Relaxed structures: R-3m GeSb2Te4(0001) on F-43m AlP(110)

5 cells of GeSb2Te4(0001) on 4 of AlP(110), with [10-10] along [1-10]; the film is strained by +4.7% and +2.6% in the plane and −4.5% along its normal. The learned potential PET-MAD placed the film on the substrate, for up to three pairs of terminations. DFT then relaxed up to 6 Å on each side of the interface, with the rest of the substrate held and the rest of the film rigid, and the same atoms of each slab alone.

The strained slab of R-3m GeSb2Te4(0001) alone (10 Ge, 20 Sb and 40 Te atoms), relaxed in r2SCAN+rVV10:
70
Lattice="-7.7267 0 0 -3.8633 -10.9272 0 0 0 38.4" pbc="T T F"
Te -7.667 -10.876 7.438
Te -3.804 -8.691 7.439
Te -7.666 -6.505 7.439
Te -3.806 -4.319 7.437
Te -7.664 -2.133 7.44
Sb -5.109 -10.865 9.064
Sb -8.971 -8.68 9.061
Sb -5.109 -6.495 9.062
Sb -8.975 -4.306 9.065
Sb -5.109 -2.121 9.062
Te -10.277 -10.874 11.012
Te -6.413 -8.688 11.01
Te -2.548 -6.502 11.01
Te -6.415 -4.318 11.01
Te -2.546 -2.131 11.01
Ge -7.734 -10.867 12.641
Ge -3.871 -8.681 12.641
Ge -7.734 -6.496 12.641
Ge -3.871 -4.311 12.641
Ge -7.734 -2.125 12.641
Te -5.156 -10.875 14.293
Te -9.02 -8.69 14.293
Te -5.156 -6.504 14.293
Te -9.02 -4.319 14.293
Te -5.156 -2.133 14.293
Sb -10.32 -10.871 16.221
Sb -6.457 -8.685 16.221
Sb -2.594 -6.5 16.221
Sb -6.457 -4.314 16.221
Sb -2.594 -2.129 16.221
Te -7.746 -10.874 17.843
Te -3.882 -8.689 17.843
Te -7.746 -6.503 17.843
Te -3.882 -4.318 17.843
Te -7.746 -2.132 17.843
Te -5.139 -10.875 20.571
Te -9.002 -8.689 20.571
Te -5.139 -6.504 20.571
Te -9.002 -4.318 20.571
Te -5.139 -2.133 20.571
Sb -10.296 -10.869 22.194
Sb -6.433 -8.683 22.194
Sb -2.57 -6.498 22.194
Sb -6.433 -4.312 22.194
Sb -2.57 -2.127 22.194
Te -7.731 -10.875 24.119
Te -3.868 -8.689 24.119
Te -7.731 -6.504 24.119
Te -3.867 -4.318 24.119
Te -7.731 -2.133 24.119
Ge -5.159 -10.867 25.775
Ge -9.022 -8.681 25.775
Ge -5.159 -6.496 25.775
Ge -9.022 -4.311 25.775
Ge -5.159 -2.125 25.775
Te -10.343 -10.875 27.393
Te -6.48 -8.69 27.393
Te -2.617 -6.504 27.393
Te -6.48 -4.319 27.393
Te -2.617 -2.133 27.393
Sb -7.79 -10.868 29.338
Sb -3.927 -8.682 29.338
Sb -7.791 -6.497 29.338
Sb -3.927 -4.312 29.338
Sb -7.791 -2.126 29.338
Te -5.229 -10.874 30.963
Te -9.092 -8.689 30.963
Te -5.229 -6.503 30.963
Te -9.092 -4.318 30.963
Te -5.229 -2.132 30.963
